Relaxed crystal structures

BaSr2Fe2N4 (Pnnm), relaxed in r2SCAN:
{"group": "Pnnm", "cell": {"a": 5.619, "b": 11.599, "c": 5.171}, "sites": [["Ba", "2a", 0, 0, 0], ["Sr", "4g", 0.4541, 0.2724, 0], ["Fe", "4g", 0.962, 0.4, 0], ["N", "4g", 0.9438, 0.2508, 0], ["N", "4g", 0.2348, 0.4762, 0]]}

Ba5Sr12ZnFe12N24 (P1), relaxed in r2SCAN:
{"group": "P1", "cell": {"a": 9.836, "b": 9.974, "c": 11.2, "alpha": 101.37, "beta": 102.29, "gamma": 104.56}, "sites": [["Ba", "1a", 0, 0, 0], ["Ba", "1a", 0.0038, 0.9653, 0.4496], ["Ba", "1a", 0.3025, 0.671, 0.4639], ["Ba", "1a", 0.3294, 0.6505, 0.9698], ["Ba", "1a", 0.6665, 0.3157, 0.9675], ["Sr", "1a", 0.028, 0.3618, 0.5749], ["Sr", "1a", 0.0869, 0.4042, 0.1081], ["Sr", "1a", 0.2456, 0.2392, 0.8424], ["Sr", "1a", 0.3099, 0.2925, 0.3683], ["Sr", "1a", 0.3953, 0.0462, 0.0913], ["Sr", "1a", 0.4001, 0.0677, 0.595], ["Sr", "1a", 0.6039, 0.9216, 0.8481], ["Sr", "1a", 0.606, 0.9534, 0.3639], ["Sr", "1a", 0.718, 0.7085, 0.0916], ["Sr", "1a", 0.7279, 0.7325, 0.5912], ["Sr", "1a", 0.8737, 0.5412, 0.3291], ["Sr", "1a", 0.9459, 0.6032, 0.8703], ["Zn", "1a", 0.7186, 0.4157, 0.6088], ["Fe", "1a", 0.0482, 0.7114, 0.1611], ["Fe", "1a", 0.0564, 0.7088, 0.6524], ["Fe", "1a", 0.2459, 0.9129, 0.2806], ["Fe", "1a", 0.2626, 0.9082, 0.7774], ["Fe", "1a", 0.3951, 0.3866, 0.6661], ["Fe", "1a", 0.4026, 0.3876, 0.1462], ["Fe", "1a", 0.5749, 0.6009, 0.2822], ["Fe", "1a", 0.6055, 0.5797, 0.7801], ["Fe", "1a", 0.7245, 0.0691, 0.6614], ["Fe", "1a", 0.7406, 0.0507, 0.1576], ["Fe", "1a", 0.92, 0.2673, 0.7927], ["Fe", "1a", 0.9475, 0.2454, 0.2774], ["N", "1a", 0.0776, 0.406, 0.8704], ["N", "1a", 0.083, 0.4026, 0.3629], ["N", "1a", 0.1142, 0.7793, 0.3249], ["N", "1a", 0.1516, 0.7598, 0.8155], ["N", "1a", 0.1775, 0.8355, 0.1117], ["N", "1a", 0.1769, 0.8571, 0.614], ["N", "1a", 0.2398, 0.2428, 0.5967], ["N", "1a", 0.2587, 0.2318, 0.0759], ["N", "1a", 0.3787, 0.5232, 0.2597], ["N", "1a", 0.3902, 0.0638, 0.3574], ["N", "1a", 0.4097, 0.0601, 0.8545], ["N", "1a", 0.4645, 0.4732, 0.8321], ["N", "1a", 0.5433, 0.4839, 0.6102], ["N", "1a", 0.5793, 0.9149, 0.5892], ["N", "1a", 0.5859, 0.9063, 0.0797], ["N", "1a", 0.5973, 0.4665, 0.1661], ["N", "1a", 0.7291, 0.7453, 0.3624], ["N", "1a", 0.7457, 0.7334, 0.8611], ["N", "1a", 0.7797, 0.2541, 0.6516], ["N", "1a", 0.8341, 0.1088, 0.3243], ["N", "1a", 0.8542, 0.0841, 0.8022], ["N", "1a", 0.8581, 0.1905, 0.1115], ["N", "1a", 0.8943, 0.5617, 0.5913], ["N", "1a", 0.9028, 0.5592, 0.0866]]}

BaSr2Fe2N4 (P-1), relaxed in r2SCAN:
{"group": "P-1", "cell": {"a": 9.901, "b": 10.206, "c": 10.854, "alpha": 102.23, "beta": 103.23, "gamma": 104.17}, "sites": [["Ba", "1a", 0, 0, 0], ["Ba", "1b", 0, 0, 0.5], ["Ba", "2i", 0.3386, 0.6626, 0.4893], ["Ba", "2i", 0.3455, 0.6561, 0.0166], ["Sr", "2i", 0.061, 0.393, 0.1138], ["Sr", "2i", 0.0791, 0.4132, 0.6248], ["Sr", "2i", 0.2386, 0.2467, 0.8589], ["Sr", "2i", 0.2562, 0.2622, 0.3678], ["Sr", "2i", 0.4122, 0.0773, 0.1228], ["Sr", "2i", 0.4148, 0.0766, 0.6246], ["Fe", "2i", 0.0738, 0.7319, 0.6915], ["Fe", "2i", 0.0794, 0.7288, 0.1987], ["Fe", "2i", 0.2639, 0.9415, 0.3073], ["Fe", "2i", 0.2686, 0.9351, 0.8081], ["Fe", "2i", 0.3992, 0.4013, 0.684], ["Fe", "2i", 0.4055, 0.3975, 0.1803], ["N", "2i", 0.0673, 0.9026, 0.2462], ["N", "2i", 0.0719, 0.4187, 0.8757], ["N", "2i", 0.0778, 0.4158, 0.3815], ["N", "2i", 0.1483, 0.8151, 0.8659], ["N", "2i", 0.1936, 0.8537, 0.6344], ["N", "2i", 0.2515, 0.2494, 0.6094], ["N", "2i", 0.2515, 0.2503, 0.1071], ["N", "2i", 0.2765, 0.7685, 0.2602], ["N", "2i", 0.4138, 0.0908, 0.3793], ["N", "2i", 0.4158, 0.0866, 0.8816], ["N", "2i", 0.4543, 0.4738, 0.8548], ["N", "2i", 0.4638, 0.47, 0.3524]]}

NaBa7Sr16Fe16N32 (Pm), relaxed in r2SCAN:
{"group": "Pm", "cell": {"a": 11.248, "b": 10.308, "c": 11.744, "beta": 97.7}, "sites": [["Na", "1a", 0, 0, 0], ["Ba", "1a", 0.4335, 0, 0.0219], ["Ba", "1b", 0.4454, 0.5, 0.0213], ["Ba", "1b", 0.9476, 0.5, 0.0168], ["Ba", "2c", 0.1826, 0.2522, 0.5176], ["Ba", "2c", 0.6965, 0.2438, 0.5219], ["Sr", "1a", 0.1834, 0, 0.7539], ["Sr", "1a", 0.1958, 0, 0.2886], ["Sr", "1a", 0.6885, 0, 0.7712], ["Sr", "1a", 0.7007, 0, 0.2785], ["Sr", "1b", 0.1824, 0.5, 0.7562], ["Sr", "1b", 0.1957, 0.5, 0.2849], ["Sr", "1b", 0.6866, 0.5, 0.7505], ["Sr", "1b", 0.6997, 0.5, 0.282], ["Sr", "2c", 0.4375, 0.2506, 0.2595], ["Sr", "2c", 0.4429, 0.2492, 0.7845], ["Sr", "2c", 0.9376, 0.2458, 0.2345], ["Sr", "2c", 0.9414, 0.2458, 0.7963], ["Fe", "1a", 0.4275, 0, 0.6205], ["Fe", "1a", 0.4604, 0, 0.4267], ["Fe", "1a", 0.9251, 0, 0.6174], ["Fe", "1a", 0.955, 0, 0.422], ["Fe", "1b", 0.4234, 0.5, 0.618], ["Fe", "1b", 0.4557, 0.5, 0.4236], ["Fe", "1b", 0.9271, 0.5, 0.6177], ["Fe", "1b", 0.9553, 0.5, 0.4209], ["Fe", "2c", 0.1822, 0.249, 0.1224], ["Fe", "2c", 0.2042, 0.2508, 0.926], ["Fe", "2c", 0.67, 0.254, 0.1153], ["Fe", "2c", 0.6985, 0.2603, 0.9204], ["N", "1a", 0.0595, 0, 0.5531], ["N", "1a", 0.3252, 0, 0.489], ["N", "1a", 0.4192, 0, 0.7657], ["N", "1a", 0.4625, 0, 0.2801], ["N", "1a", 0.5629, 0, 0.5602], ["N", "1a", 0.8206, 0, 0.4851], ["N", "1a", 0.9261, 0, 0.7644], ["N", "1a", 0.9592, 0, 0.2764], ["N", "1b", 0.0604, 0.5, 0.5522], ["N", "1b", 0.3207, 0.5, 0.4861], ["N", "1b", 0.4193, 0.5, 0.7642], ["N", "1b", 0.4617, 0.5, 0.2781], ["N", "1b", 0.5579, 0.5, 0.5544], ["N", "1b", 0.8216, 0.5, 0.4871], ["N", "1b", 0.9277, 0.5, 0.7654], ["N", "1b", 0.9602, 0.5, 0.2746], ["N", "2c", 0.0733, 0.2351, 0.9963], ["N", "2c", 0.181, 0.2495, 0.2695], ["N", "2c", 0.2059, 0.2498, 0.7796], ["N", "2c", 0.3122, 0.2668, 0.0541], ["N", "2c", 0.5706, 0.218, 0.9848], ["N", "2c", 0.6717, 0.249, 0.262], ["N", "2c", 0.7044, 0.2517, 0.774], ["N", "2c", 0.7954, 0.3015, 0.0498]]}

Ba7Sr16MgFe16N32 (Pm), relaxed in r2SCAN:
{"group": "Pm", "cell": {"a": 11.358, "b": 10.421, "c": 11.404, "beta": 85.83}, "sites": [["Mg", "1a", 0.0958, 0, 0.9517], ["Ba", "1a", 0.476, 0, 0], ["Ba", "1b", -0.0171, 0.5, 0.0023], ["Ba", "1b", 0.5287, 0.5, 0], ["Ba", "2c", 0.2455, 0.2783, 0.5002], ["Ba", "2c", 0.7617, 0.2232, 0.5005], ["Sr", "1a", 0.2488, 0, 0.3043], ["Sr", "1a", 0.7496, 0, 0.2422], ["Sr", "1a", 0.2691, 0, 0.6924], ["Sr", "1a", 0.7566, 0, 0.7615], ["Sr", "1b", 0.2414, 0.5, 0.2445], ["Sr", "1b", 0.7473, 0.5, 0.2986], ["Sr", "1b", 0.2608, 0.5, 0.7549], ["Sr", "1b", 0.7542, 0.5, 0.7039], ["Sr", "2c", 0.4984, 0.2511, 0.2259], ["Sr", "2c", 0.9977, 0.2338, 0.2091], ["Sr", "2c", 0.0017, 0.2503, 0.7898], ["Sr", "2c", 0.5022, 0.2497, 0.7715], ["Fe", "1a", 0.5061, 0, 0.3831], ["Fe", "1a", 0.9886, 0, 0.4314], ["Fe", "1a", 0.0134, 0, 0.6358], ["Fe", "1a", 0.5272, 0, 0.5872], ["Fe", "1b", 0.4807, 0.5, 0.4071], ["Fe", "1b", 0.9972, 0.5, 0.3858], ["Fe", "1b", 0.0178, 0.5, 0.5921], ["Fe", "1b", 0.5043, 0.5, 0.6106], ["Fe", "2c", 0.2544, 0.2323, 0.1001], ["Fe", "2c", 0.7515, 0.2637, 0.1035], ["Fe", "2c", 0.2483, 0.2306, 0.8948], ["Fe", "2c", 0.7415, 0.2614, 0.8991], ["N", "1a", 0.497, 0, 0.233], ["N", "1a", 0.9759, 0, 0.2823], ["N", "1a", 0.0271, 0, 0.7874], ["N", "1a", 0.5271, 0, 0.7393], ["N", "1a", 0.1199, 0, 0.5122], ["N", "1a", 0.6349, 0, 0.4597], ["N", "1a", 0.3981, 0, 0.5028], ["N", "1a", 0.884, 0, 0.5593], ["N", "1b", 0.4738, 0.5, 0.256], ["N", "1b", 1.0021, 0.5, 0.2338], ["N", "1b", 0.0274, 0.5, 0.7433], ["N", "1b", 0.5081, 0.5, 0.7617], ["N", "1b", 0.1243, 0.5, 0.4637], ["N", "1b", 0.6112, 0.5, 0.4886], ["N", "1b", 0.3749, 0.5, 0.5361], ["N", "1b", 0.8885, 0.5, 0.5083], ["N", "2c", 0.2571, 0.2426, 0.2507], ["N", "2c", 0.7579, 0.2542, 0.2537], ["N", "2c", 0.2552, 0.245, 0.7443], ["N", "2c", 0.7439, 0.2541, 0.7479], ["N", "2c", 0.3613, 0.2803, -0.0158], ["N", "2c", 0.8635, 0.2855, -0.0135], ["N", "2c", 0.1388, 0.1796, 1.0099], ["N", "2c", 0.6292, 0.2344, 1.0167]]}

Ba7Sr16CdFe16N32 (P1), relaxed in r2SCAN:
{"group": "P1", "cell": {"a": 10.464, "b": 11.314, "c": 11.487, "alpha": 93.84, "beta": 90.74, "gamma": 90.73}, "sites": [["Ba", "1a", 0, 0, 0], ["Ba", "1a", 0.0425, 0.9985, 0.441], ["Ba", "1a", 0.2342, 0.4969, 0.7516], ["Ba", "1a", 0.2993, 0.4989, 0.1914], ["Ba", "1a", 0.4908, 0.9929, 0.4966], ["Ba", "1a", 0.7357, 0.4963, 0.231], ["Ba", "1a", 0.7976, 0.4965, 0.7047], ["Sr", "1a", 0.0128, 0.2429, 0.7328], ["Sr", "1a", 0.0126, 0.3032, 0.2249], ["Sr", "1a", 0.0188, 0.6973, 0.2211], ["Sr", "1a", 0.0187, 0.7497, 0.7131], ["Sr", "1a", 0.2656, 0.7428, 0.4714], ["Sr", "1a", 0.2674, 0.2459, 0.471], ["Sr", "1a", 0.2692, 0.8071, 0.9724], ["Sr", "1a", 0.2813, 0.1949, 0.9759], ["Sr", "1a", 0.515, 0.2361, 0.2253], ["Sr", "1a", 0.5145, 0.3025, 0.7231], ["Sr", "1a", 0.5191, 0.6842, 0.7061], ["Sr", "1a", 0.5212, 0.7575, 0.2159], ["Sr", "1a", 0.7494, 0.2133, 0.9803], ["Sr", "1a", 0.7618, 0.7824, 0.9702], ["Sr", "1a", 0.7649, 0.7911, 0.4677], ["Sr", "1a", 0.7692, 0.1982, 0.4807], ["Cd", "1a", 0.5254, 0.9546, 0.8491], ["Fe", "1a", 0.0026, 0.6084, 0.4709], ["Fe", "1a", 0.0108, 0.4027, 0.4914], ["Fe", "1a", 0.019, 0.5934, 0.9572], ["Fe", "1a", 0.0238, 0.3845, 0.9749], ["Fe", "1a", 0.2469, 0.1097, 0.2236], ["Fe", "1a", 0.2603, 0.9032, 0.2365], ["Fe", "1a", 0.2783, 0.0931, 0.7135], ["Fe", "1a", 0.2892, 0.8848, 0.7198], ["Fe", "1a", 0.5073, 0.6288, 0.96], ["Fe", "1a", 0.5144, 0.4234, 0.9848], ["Fe", "1a", 0.5235, 0.5843, 0.4475], ["Fe", "1a", 0.5309, 0.3786, 0.4675], ["Fe", "1a", 0.7399, 0.1004, 0.7266], ["Fe", "1a", 0.7456, 0.8927, 0.726], ["Fe", "1a", 0.7824, 0.0981, 0.2224], ["Fe", "1a", 0.7877, 0.8915, 0.2269], ["N", "1a", 0.0023, 0.4656, 0.8515], ["N", "1a", 0.0118, 0.7607, 0.4686], ["N", "1a", 0.0156, 0.2511, 0.5017], ["N", "1a", 0.0183, 0.7453, 0.9438], ["N", "1a", 0.0205, 0.2315, 0.9687], ["N", "1a", 0.0328, 0.531, 0.5956], ["N", "1a", 0.0401, 0.5061, 0.0835], ["N", "1a", 0.2253, 0.9904, 0.115], ["N", "1a", 0.2499, 0.9721, 0.6038], ["N", "1a", 0.2577, 0.2609, 0.2205], ["N", "1a", 0.2668, 0.751, 0.2379], ["N", "1a", 0.2698, 0.2447, 0.7095], ["N", "1a", 0.2747, 0.7336, 0.7099], ["N", "1a", 0.2862, 0.0281, 0.3439], ["N", "1a", 0.3135, 0.0017, 0.8353], ["N", "1a", 0.4953, 0.5048, 0.8547], ["N", "1a", 0.5039, 0.4565, 0.3422], ["N", "1a", 0.5124, 0.7799, 0.9452], ["N", "1a", 0.5127, 0.2738, 0.0009], ["N", "1a", 0.5184, 0.7368, 0.4435], ["N", "1a", 0.5216, 0.2277, 0.4763], ["N", "1a", 0.528, 0.5522, 0.0875], ["N", "1a", 0.5527, 0.4988, 0.5731], ["N", "1a", 0.7422, 0.9894, 0.6091], ["N", "1a", 0.7457, 0.0045, 0.8465], ["N", "1a", 0.756, 0.2511, 0.7224], ["N", "1a", 0.7647, 0.7424, 0.72], ["N", "1a", 0.7686, 0.2483, 0.2103], ["N", "1a", 0.7753, 0.7395, 0.2222], ["N", "1a", 0.7793, 0.9833, 0.1085], ["N", "1a", 0.7899, 0.0039, 0.3436], ["N", "1a", 0.9798, 0.4871, 0.3655]]}

Ba7Sr16MgFe16N32 (P1), relaxed in r2SCAN:
{"group": "P1", "cell": {"a": 10.484, "b": 13.295, "c": 11.363, "alpha": 68.54, "beta": 90.64, "gamma": 67.96}, "sites": [["Mg", "1a", 0.0417, 0.9479, 0.4068], ["Ba", "1a", 0.5075, -0.0062, 0.5025], ["Ba", "1a", 0.5353, 1.0007, 0.9445], ["Ba", "1a", 0.9848, 0.494, 0.4944], ["Ba", "1a", 0.0489, 0.4971, 0.9566], ["Ba", "1a", 0.9929, 0.998, -0.0015], ["Ba", "1a", 0.4896, 0.4979, 0.9865], ["Ba", "1a", 0.5512, 0.4968, 0.4413], ["Sr", "1a", 0.3959, 0.2374, 0.107], ["Sr", "1a", 0.3595, 0.3058, 0.5719], ["Sr", "1a", 0.67, 0.7006, 0.8645], ["Sr", "1a", 0.6411, 0.7567, 0.3314], ["Sr", "1a", 0.8926, 0.7465, 0.0989], ["Sr", "1a", 0.6419, 0.2499, 0.8431], ["Sr", "1a", 0.8683, 0.7934, 0.5765], ["Sr", "1a", 0.6852, 0.1911, 0.3763], ["Sr", "1a", 0.8949, 0.2361, 0.61], ["Sr", "1a", 0.8693, 0.2926, 0.078], ["Sr", "1a", 0.1777, 0.6853, 0.364], ["Sr", "1a", 0.1422, 0.7576, 0.8375], ["Sr", "1a", 0.1486, 0.202, 0.3756], ["Sr", "1a", 0.3807, 0.7674, 0.5839], ["Sr", "1a", 0.3687, 0.7951, 0.0722], ["Sr", "1a", 0.1645, 0.2111, 0.8704], ["Fe", "1a", 0.6969, 0.6124, 0.1568], ["Fe", "1a", 0.8126, 0.4083, 0.2821], ["Fe", "1a", 0.7227, 0.5926, 0.6549], ["Fe", "1a", 0.8356, 0.387, 0.7798], ["Fe", "1a", 0.6923, 0.1081, 0.6692], ["Fe", "1a", 0.8113, 0.9026, 0.7845], ["Fe", "1a", 0.7362, 0.089, 0.1654], ["Fe", "1a", 0.8512, 0.8826, 0.2798], ["Fe", "1a", 0.1908, 0.6284, 0.6491], ["Fe", "1a", 0.3014, 0.4221, 0.7764], ["Fe", "1a", 0.233, 0.5813, 0.1586], ["Fe", "1a", 0.3391, 0.3736, 0.2804], ["Fe", "1a", 0.1997, 0.1004, 0.1684], ["Fe", "1a", 0.3069, 0.8948, 0.2806], ["Fe", "1a", 0.2283, 0.0974, 0.6751], ["Fe", "1a", 0.3374, 0.8914, 0.7762], ["N", "1a", 0.7643, 0.4628, 0.6161], ["N", "1a", 0.6294, 0.7641, 0.0781], ["N", "1a", 0.8857, 0.2583, 0.3703], ["N", "1a", 0.6452, 0.745, 0.571], ["N", "1a", 0.9043, 0.2347, 0.8588], ["N", "1a", 0.7664, 0.5385, 0.3204], ["N", "1a", 0.7984, 0.5104, 0.8228], ["N", "1a", 0.7352, 0.988, 0.6184], ["N", "1a", 0.7593, 0.9655, 0.1219], ["N", "1a", 0.6253, 0.2595, 0.594], ["N", "1a", 0.8932, 0.7504, 0.8592], ["N", "1a", 0.65, 0.2398, 0.0826], ["N", "1a", 0.9103, 0.7319, 0.3479], ["N", "1a", 0.7732, 0.0273, 0.8315], ["N", "1a", 0.8348, 0.0017, 0.329], ["N", "1a", 0.2388, 0.5046, 0.6058], ["N", "1a", 0.2831, 0.4542, 0.1144], ["N", "1a", 0.1213, 0.781, 0.5578], ["N", "1a", 0.3807, 0.2703, 0.8602], ["N", "1a", 0.1528, 0.7342, 0.0792], ["N", "1a", 0.4092, 0.2214, 0.3532], ["N", "1a", 0.2499, 0.551, 0.816], ["N", "1a", 0.2943, 0.4945, 0.3289], ["N", "1a", 0.3256, 0.9888, 0.128], ["N", "1a", 0.183, 0.0086, 0.3235], ["N", "1a", 0.1333, 0.2514, 0.0876], ["N", "1a", 0.3926, 0.7431, 0.3518], ["N", "1a", 0.1437, 0.249, 0.5962], ["N", "1a", 0.4057, 0.7393, 0.8441], ["N", "1a", 0.288, 0.9873, 0.6103], ["N", "1a", 0.2712, 0.0004, 0.8433], ["N", "1a", 0.7409, 0.4891, 0.1124]]}

Ba7Sr16Fe16SnN32 (P1), relaxed in r2SCAN:
{"group": "P1", "cell": {"a": 10.556, "b": 13.282, "c": 11.22, "alpha": 68.33, "beta": 90.29, "gamma": 68.53}, "sites": [["Sn", "1a", 0.0431, 0.9702, 0.4202], ["Ba", "1a", 0.5009, -0.005, 0.4831], ["Ba", "1a", 0.5396, 1.0032, 0.9426], ["Ba", "1a", 0.9861, 0.4958, 0.4914], ["Ba", "1a", 0.0497, 0.4992, 0.9547], ["Ba", "1a", 0.9948, 0.9976, 0.0058], ["Ba", "1a", 0.4867, 0.4965, 0.9895], ["Ba", "1a", 0.5548, 0.4951, 0.4407], ["Sr", "1a", 0.3978, 0.2265, 0.1174], ["Sr", "1a", 0.3602, 0.3044, 0.5745], ["Sr", "1a", 0.671, 0.7049, 0.8571], ["Sr", "1a", 0.6457, 0.7601, 0.3283], ["Sr", "1a", 0.8923, 0.7465, 0.0963], ["Sr", "1a", 0.6443, 0.2494, 0.8456], ["Sr", "1a", 0.865, 0.797, 0.5751], ["Sr", "1a", 0.6852, 0.1939, 0.3788], ["Sr", "1a", 0.8974, 0.2291, 0.6152], ["Sr", "1a", 0.8648, 0.2977, 0.0787], ["Sr", "1a", 0.1731, 0.7031, 0.3516], ["Sr", "1a", 0.142, 0.7635, 0.8336], ["Sr", "1a", 0.1394, 0.2185, 0.3719], ["Sr", "1a", 0.3935, 0.7502, 0.5948], ["Sr", "1a", 0.3737, 0.7846, 0.075], ["Sr", "1a", 0.1617, 0.219, 0.8682], ["Fe", "1a", 0.6924, 0.6204, 0.1501], ["Fe", "1a", 0.8093, 0.4191, 0.2774], ["Fe", "1a", 0.7265, 0.5896, 0.6549], ["Fe", "1a", 0.8392, 0.3858, 0.7807], ["Fe", "1a", 0.6871, 0.107, 0.6713], ["Fe", "1a", 0.8131, 0.9033, 0.7832], ["Fe", "1a", 0.7352, 0.0883, 0.1699], ["Fe", "1a", 0.8483, 0.8817, 0.2785], ["Fe", "1a", 0.1874, 0.6286, 0.6454], ["Fe", "1a", 0.3027, 0.4246, 0.7789], ["Fe", "1a", 0.2294, 0.5845, 0.1562], ["Fe", "1a", 0.3384, 0.3789, 0.2804], ["Fe", "1a", 0.1979, 0.0916, 0.1775], ["Fe", "1a", 0.3226, 0.8877, 0.286], ["Fe", "1a", 0.2319, 0.0962, 0.6797], ["Fe", "1a", 0.3431, 0.8913, 0.7784], ["N", "1a", 0.7663, 0.4598, 0.6164], ["N", "1a", 0.6253, 0.7716, 0.0729], ["N", "1a", 0.8785, 0.2714, 0.3714], ["N", "1a", 0.648, 0.7417, 0.575], ["N", "1a", 0.9064, 0.2346, 0.8637], ["N", "1a", 0.7658, 0.5487, 0.314], ["N", "1a", 0.8048, 0.5094, 0.8228], ["N", "1a", 0.7195, 0.9864, 0.622], ["N", "1a", 0.7568, 0.9679, 0.12], ["N", "1a", 0.6234, 0.2582, 0.5973], ["N", "1a", 0.898, 0.7511, 0.8539], ["N", "1a", 0.6499, 0.2389, 0.0908], ["N", "1a", 0.913, 0.7312, 0.3438], ["N", "1a", 0.7824, 0.0281, 0.8291], ["N", "1a", 0.831, -0.0047, 0.3369], ["N", "1a", 0.2321, 0.502, 0.6083], ["N", "1a", 0.2754, 0.456, 0.1141], ["N", "1a", 0.1211, 0.78, 0.546], ["N", "1a", 0.3818, 0.2732, 0.8642], ["N", "1a", 0.1503, 0.7371, 0.0789], ["N", "1a", 0.4088, 0.2278, 0.3579], ["N", "1a", 0.254, 0.5564, 0.8128], ["N", "1a", 0.297, 0.5015, 0.3263], ["N", "1a", 0.3803, 1.0065, 0.2223], ["N", "1a", 0.1405, -0.0334, 0.2441], ["N", "1a", 0.129, 0.2431, 0.1024], ["N", "1a", 0.4061, 0.7373, 0.3528], ["N", "1a", 0.1437, 0.2471, 0.6004], ["N", "1a", 0.4083, 0.7392, 0.8434], ["N", "1a", 0.2933, 0.9881, 0.6116], ["N", "1a", 0.2798, -0.0019, 0.8509], ["N", "1a", 0.7342, 0.4961, 0.1072]]}

Ba7Sr16CaFe16N32 (P1), relaxed in r2SCAN:
{"group": "P1", "cell": {"a": 10.547, "b": 13.17, "c": 11.336, "alpha": 69.23, "beta": 90.75, "gamma": 67.79}, "sites": [["Ca", "1a", 0.0579, 0.9927, 0.4421], ["Ba", "1a", 0.4755, 0.9955, 0.5048], ["Ba", "1a", 0.5486, 0.9983, 0.9448], ["Ba", "1a", 0.985, 0.4953, 0.5042], ["Ba", "1a", 0.0495, 0.4988, 0.943], ["Ba", "1a", 0.9886, 0.9942, 1.0067], ["Ba", "1a", 0.4883, 0.4954, 0.9946], ["Ba", "1a", 0.5504, 0.497, 0.4395], ["Sr", "1a", 0.395, 0.2405, 0.1028], ["Sr", "1a", 0.3612, 0.3007, 0.5717], ["Sr", "1a", 0.669, 0.7022, 0.8664], ["Sr", "1a", 0.6444, 0.7529, 0.3358], ["Sr", "1a", 0.8943, 0.7389, 0.1048], ["Sr", "1a", 0.6426, 0.2538, 0.8382], ["Sr", "1a", 0.8627, 0.8013, 0.5684], ["Sr", "1a", 0.6785, 0.188, 0.3747], ["Sr", "1a", 0.8927, 0.2371, 0.6068], ["Sr", "1a", 0.8696, 0.2871, 0.0781], ["Sr", "1a", 0.1726, 0.6957, 0.3668], ["Sr", "1a", 0.1382, 0.7599, 0.8347], ["Sr", "1a", 0.1423, 0.2475, 0.3414], ["Sr", "1a", 0.3887, 0.7453, 0.5982], ["Sr", "1a", 0.3693, 0.7899, 0.0712], ["Sr", "1a", 0.1722, 0.1994, 0.8686], ["Fe", "1a", 0.701, 0.6, 0.1655], ["Fe", "1a", 0.8152, 0.3928, 0.2887], ["Fe", "1a", 0.7219, 0.5919, 0.658], ["Fe", "1a", 0.84, 0.3857, 0.7811], ["Fe", "1a", 0.6896, 0.1092, 0.6656], ["Fe", "1a", 0.8066, 0.9035, 0.7834], ["Fe", "1a", 0.7332, 0.0885, 0.1617], ["Fe", "1a", 0.8501, 0.8831, 0.2803], ["Fe", "1a", 0.1888, 0.6219, 0.6551], ["Fe", "1a", 0.3063, 0.415, 0.7777], ["Fe", "1a", 0.2287, 0.5863, 0.1581], ["Fe", "1a", 0.3441, 0.3794, 0.2793], ["Fe", "1a", 0.1968, 0.1054, 0.1645], ["Fe", "1a", 0.3078, 0.899, 0.2816], ["Fe", "1a", 0.2176, 0.0966, 0.6552], ["Fe", "1a", 0.3326, 0.8909, 0.7727], ["N", "1a", 0.7608, 0.4605, 0.6199], ["N", "1a", 0.6319, 0.7529, 0.0864], ["N", "1a", 0.8978, 0.2393, 0.3683], ["N", "1a", 0.6424, 0.7446, 0.5748], ["N", "1a", 0.9101, 0.2329, 0.8582], ["N", "1a", 0.7783, 0.5243, 0.3272], ["N", "1a", 0.8018, 0.5113, 0.824], ["N", "1a", 0.722, 0.9872, 0.6179], ["N", "1a", 0.7564, 0.9593, 0.1244], ["N", "1a", 0.6245, 0.2611, 0.5887], ["N", "1a", 0.8907, 0.7515, 0.8642], ["N", "1a", 0.6465, 0.2397, 0.0777], ["N", "1a", 0.9101, 0.7311, 0.3539], ["N", "1a", 0.7729, 0.0315, 0.8263], ["N", "1a", 0.8378, 0.0059, 0.3216], ["N", "1a", 0.2326, 0.4971, 0.61], ["N", "1a", 0.2728, 0.4567, 0.1161], ["N", "1a", 0.122, 0.7746, 0.5735], ["N", "1a", 0.3859, 0.2621, 0.8593], ["N", "1a", 0.1469, 0.7392, 0.0783], ["N", "1a", 0.4111, 0.2267, 0.355], ["N", "1a", 0.2623, 0.5454, 0.8182], ["N", "1a", 0.302, 0.5031, 0.3256], ["N", "1a", 0.2513, 0.9855, 0.1112], ["N", "1a", 0.2466, 0.0241, 0.332], ["N", "1a", 0.1312, 0.2576, 0.087], ["N", "1a", 0.3937, 0.747, 0.3606], ["N", "1a", 0.1405, 0.2493, 0.5769], ["N", "1a", 0.4063, 0.7388, 0.8526], ["N", "1a", 0.2312, 0.9699, 0.6169], ["N", "1a", 0.3145, 0.0141, 0.814], ["N", "1a", 0.7344, 0.4751, 0.1229]]}
